Relaxed structures: P-3m1 Er2O2Se(0001) on Fm-3m PbSe(111)

8 cells of Er2O2Se(0001) on 6 of PbSe(111), with [11-20] along [11-2]; the film is strained by −0.1% and −0.1% in the plane and +0.2% along its normal. The learned potential PET-MAD placed the film on the substrate, for up to three pairs of terminations. DFT then relaxed up to 6 Å on each side of the interface, with the rest of the substrate held and the rest of the film rigid, and the same atoms of each slab alone.

The interface (48 Er, 48 O, 42 Pb and 66 Se atoms), relaxed in r2SCAN+rVV10:
204
Lattice="-6.5178 -3.763 0 6.5178 -11.2891 0 0 0 60.48" pbc="T T F"
Pb 2.068 -8.842 7.533
Pb -0.104 -5.079 7.533
Pb -2.277 -1.316 7.533
Se 4.255 -10.086 8.909
Se 2.083 -6.323 8.909
Se -0.09 -2.56 8.909
Se 2.237 -13.753 9.028
Se 0.064 -9.99 9.028
Se -2.109 -6.227 9.028
Pb 2.114 -11.316 10.708
Pb -0.058 -7.553 10.708
Pb -2.231 -3.79 10.708
Pb 4.334 -7.538 10.845
Pb 2.162 -3.776 10.845
Pb -0.011 -0.013 10.845
Se -0.051 -12.574 12.533
Se -2.224 -8.81 12.533
Se -4.397 -5.048 12.533
Se 4.399 -12.51 12.601
Se 2.226 -8.747 12.601
Se 0.054 -4.984 12.601
Pb 0 -10.035 14.343
Pb 4.345 -10.035 14.343
Pb -2.173 -6.272 14.343
Pb 2.173 -6.272 14.343
Pb -4.345 -2.509 14.343
Pb 0 -2.509 14.343
Se 2.173 -11.289 16.117
Se 0 -7.526 16.117
Se 4.345 -7.526 16.117
Se -2.173 -3.763 16.117
Se 2.173 -3.763 16.117
Se 0 0 16.117
Pb 0 -12.543 17.891
Pb -2.173 -8.78 17.891
Pb 2.173 -8.78 17.891
Pb -4.345 -5.017 17.891
Pb 0 -5.017 17.891
Pb -2.173 -1.254 17.891
Se 0 -10.035 19.665
Se 4.345 -10.035 19.665
Se -2.173 -6.272 19.665
Se 2.173 -6.272 19.665
Se -4.345 -2.509 19.665
Se 0 -2.509 19.665
Pb 2.173 -11.289 21.439
Pb 0 -7.526 21.439
Pb 4.345 -7.526 21.439
Pb -2.173 -3.763 21.439
Pb 2.173 -3.763 21.439
Pb 0 0 21.439
Se 0 -12.543 23.213
Se -2.173 -8.78 23.213
Se 2.173 -8.78 23.213
Se -4.345 -5.017 23.213
Se 0 -5.017 23.213
Se -2.173 -1.254 23.213
Pb 0 -10.035 24.987
Pb 4.345 -10.035 24.987
Pb -2.173 -6.272 24.987
Pb 2.173 -6.272 24.987
Pb -4.345 -2.509 24.987
Pb 0 -2.509 24.987
Se -0.021 -7.559 26.743
Se -2.196 -3.757 26.732
Se -2.152 -11.272 26.794
Se 2.118 -11.32 26.767
Se -6.487 -3.769 26.78
Se 2.161 -3.76 26.754
Pb 0.018 -12.515 28.439
Pb -2.153 -8.783 28.442
Pb -4.337 -5.011 28.422
Pb 4.421 -12.495 28.641
Pb 0.082 -4.973 28.604
Pb 2.241 -8.754 28.674
Se -0.077 -10.037 30.176
Se 0.07 -2.494 30.194
Se 2.151 -6.243 30.313
Se -4.308 -2.586 30.353
Se 4.223 -10.126 30.531
Se -2.135 -6.228 30.604
Pb 2.072 -11.345 31.659
Pb 0.128 -7.526 31.657
Pb -1.99 -3.616 31.663
O -0.061 -13.787 34.216
O 3.216 -11.935 34.198
O -0.07 -10.041 34.232
O -3.328 -8.161 34.211
O 3.166 -8.168 34.21
O -0.081 -6.244 34.189
O -3.349 -4.404 34.221
O -0.079 -2.517 34.224
Er -2.256 -10.044 34.727
Er 4.296 -10.023 34.711
Er -2.268 -6.287 34.748
Er -5.517 -4.391 34.734
Er 0.995 -11.926 34.798
Er 1.025 -8.177 34.818
Er 1.028 -4.38 34.756
Er -2.234 -2.515 34.825
Se 2.093 -13.808 36.732
Se -1.171 -11.921 36.719
Se 5.361 -11.907 36.722
Se 2.116 -10.046 36.727
Se -1.169 -8.158 36.721
Se -4.421 -6.272 36.721
Se 2.103 -6.27 36.722
Se -1.155 -4.407 36.729
Er -0.075 -13.801 38.682
Er 3.186 -11.921 38.681
Er -0.074 -10.039 38.678
Er -3.334 -8.156 38.68
Er 3.185 -8.157 38.681
Er -0.074 -6.276 38.68
Er -3.332 -4.395 38.68
Er -0.074 -2.513 38.678
O 1.013 -11.921 39.239
O -2.246 -10.04 39.239
O 4.271 -10.04 39.239
O 1.013 -8.158 39.239
O -2.246 -6.277 39.239
O -5.505 -4.395 39.239
O 1.013 -4.395 39.239
O -2.246 -2.514 39.239
O -0.075 -13.801 40.922
O 3.184 -11.919 40.922
O -0.075 -10.038 40.922
O -3.334 -8.156 40.922
O 3.184 -8.156 40.922
O -0.075 -6.275 40.922
O -3.334 -4.393 40.922
O -0.075 -2.512 40.922
Er 1.012 -11.92 41.482
Er -2.247 -10.038 41.482
Er 4.271 -10.038 41.482
Er 1.012 -8.157 41.482
Er -2.247 -6.275 41.482
Er -5.506 -4.394 41.482
Er 1.012 -4.394 41.482
Er -2.247 -2.512 41.482
Se 2.098 -13.803 43.443
Se -1.16 -11.921 43.443
Se 5.357 -11.921 43.443
Se 2.098 -10.04 43.443
Se -1.16 -8.158 43.443
Se -4.419 -6.277 43.443
Se 2.098 -6.277 43.443
Se -1.16 -4.395 43.443
Er -0.074 -13.803 45.404
Er 3.185 -11.921 45.404
Er -0.074 -10.04 45.404
Er -3.333 -8.158 45.404
Er 3.185 -8.158 45.404
Er -0.074 -6.277 45.404
Er -3.333 -4.395 45.404
Er -0.074 -2.514 45.404
O 1.013 -11.921 45.964
O -2.246 -10.04 45.964
O 4.271 -10.04 45.964
O 1.013 -8.158 45.964
O -2.246 -6.277 45.964
O -5.505 -4.395 45.964
O 1.013 -4.395 45.964
O -2.246 -2.514 45.964
O -0.075 -13.801 47.647
O 3.184 -11.919 47.647
O -0.075 -10.038 47.647
O -3.334 -8.156 47.647
O 3.184 -8.156 47.647
O -0.075 -6.275 47.647
O -3.334 -4.393 47.647
O -0.075 -2.512 47.647
Er 1.009 -11.921 48.239
Er -2.25 -10.04 48.239
Er 4.267 -10.04 48.239
Er 1.009 -8.158 48.239
Er -2.25 -6.277 48.239
Er -5.509 -4.395 48.239
Er 1.009 -4.395 48.239
Er -2.25 -2.514 48.239
Se 2.098 -13.802 50.244
Se -1.161 -11.921 50.244
Se 5.357 -11.921 50.244
Se 2.098 -10.039 50.244
Se -1.161 -8.158 50.244
Se -4.42 -6.276 50.244
Se 2.098 -6.276 50.244
Se -1.161 -4.394 50.244
Er -0.075 -13.805 52.249
Er 3.184 -11.923 52.249
Er -0.075 -10.042 52.249
Er -3.334 -8.16 52.249
Er 3.184 -8.16 52.249
Er -0.075 -6.279 52.249
Er -3.334 -4.397 52.249
Er -0.075 -2.516 52.249
O 1.013 -11.922 52.836
O -2.246 -10.041 52.836
O 4.271 -10.041 52.836
O 1.013 -8.159 52.836
O -2.246 -6.278 52.836
O -5.505 -4.396 52.836
O 1.013 -4.396 52.836
O -2.246 -2.515 52.836

The strained slab of P-3m1 Er2O2Se(0001) alone (48 Er, 48 O and 24 Se atoms), relaxed in r2SCAN+rVV10:
120
Lattice="-6.5178 -3.763 0 6.5178 -11.2891 0 0 0 32" pbc="T T F"
O -0.07 -13.807 6.75
O 3.189 -11.925 6.75
O -0.07 -10.044 6.75
O -3.329 -8.162 6.75
O 3.188 -8.162 6.75
O -0.07 -6.281 6.75
O -3.329 -4.399 6.75
O -0.07 -2.518 6.75
Er 1.016 -11.926 7.321
Er -2.243 -10.044 7.321
Er 4.275 -10.044 7.321
Er 1.016 -8.163 7.321
Er -2.243 -6.281 7.321
Er -5.502 -4.4 7.321
Er 1.016 -4.4 7.321
Er -2.243 -2.518 7.321
Se 2.102 -13.807 9.278
Se -1.157 -11.926 9.278
Se 5.361 -11.926 9.278
Se 2.102 -10.044 9.278
Se -1.157 -8.162 9.278
Se -4.416 -6.281 9.278
Se 2.102 -6.281 9.278
Se -1.157 -4.399 9.278
Er -0.071 -13.806 11.24
Er 3.188 -11.925 11.24
Er -0.071 -10.043 11.24
Er -3.33 -8.162 11.24
Er 3.188 -8.162 11.24
Er -0.071 -6.28 11.24
Er -3.33 -4.399 11.24
Er -0.071 -2.517 11.24
O 1.016 -11.926 11.799
O -2.243 -10.044 11.799
O 4.275 -10.044 11.799
O 1.016 -8.163 11.799
O -2.243 -6.281 11.799
O -5.502 -4.4 11.799
O 1.016 -4.4 11.799
O -2.243 -2.518 11.799
O -0.072 -13.806 13.482
O 3.187 -11.924 13.482
O -0.072 -10.043 13.482
O -3.33 -8.161 13.482
O 3.187 -8.161 13.482
O -0.072 -6.279 13.482
O -3.33 -4.398 13.482
O -0.072 -2.517 13.482
Er 1.015 -11.925 14.042
Er -2.244 -10.043 14.042
Er 4.274 -10.043 14.042
Er 1.015 -8.162 14.042
Er -2.244 -6.28 14.042
Er -5.503 -4.398 14.042
Er 1.015 -4.398 14.042
Er -2.244 -2.517 14.042
Se 2.102 -13.807 16.002
Se -1.157 -11.926 16.002
Se 5.361 -11.926 16.002
Se 2.102 -10.044 16.002
Se -1.157 -8.163 16.002
Se -4.416 -6.281 16.002
Se 2.102 -6.281 16.002
Se -1.157 -4.4 16.002
Er -0.07 -13.807 17.963
Er 3.188 -11.926 17.963
Er -0.07 -10.044 17.963
Er -3.329 -8.163 17.963
Er 3.188 -8.163 17.963
Er -0.07 -6.281 17.963
Er -3.329 -4.4 17.963
Er -0.07 -2.518 17.963
O 1.016 -11.926 18.523
O -2.243 -10.044 18.523
O 4.275 -10.044 18.523
O 1.016 -8.163 18.523
O -2.243 -6.281 18.523
O -5.502 -4.4 18.523
O 1.016 -4.4 18.523
O -2.243 -2.518 18.523
O -0.072 -13.806 20.206
O 3.187 -11.924 20.206
O -0.072 -10.043 20.206
O -3.33 -8.161 20.206
O 3.187 -8.161 20.206
O -0.072 -6.279 20.206
O -3.33 -4.398 20.206
O -0.072 -2.517 20.206
Er 1.012 -11.926 20.799
Er -2.247 -10.044 20.799
Er 4.271 -10.044 20.799
Er 1.012 -8.163 20.799
Er -2.247 -6.281 20.799
Er -5.506 -4.4 20.799
Er 1.012 -4.4 20.799
Er -2.247 -2.518 20.799
Se 2.101 -13.807 22.804
Se -1.157 -11.925 22.804
Se 5.36 -11.925 22.804
Se 2.101 -10.044 22.804
Se -1.157 -8.162 22.804
Se -4.416 -6.281 22.804
Se 2.101 -6.281 22.804
Se -1.157 -4.399 22.804
Er -0.072 -13.809 24.809
Er 3.187 -11.928 24.809
Er -0.072 -10.046 24.809
Er -3.331 -8.165 24.809
Er 3.187 -8.165 24.809
Er -0.072 -6.283 24.809
Er -3.331 -4.402 24.809
Er -0.072 -2.52 24.809
O 1.016 -11.927 25.396
O -2.243 -10.045 25.396
O 4.275 -10.045 25.396
O 1.016 -8.164 25.396
O -2.243 -6.282 25.396
O -5.502 -4.401 25.396
O 1.016 -4.401 25.396
O -2.243 -2.519 25.396
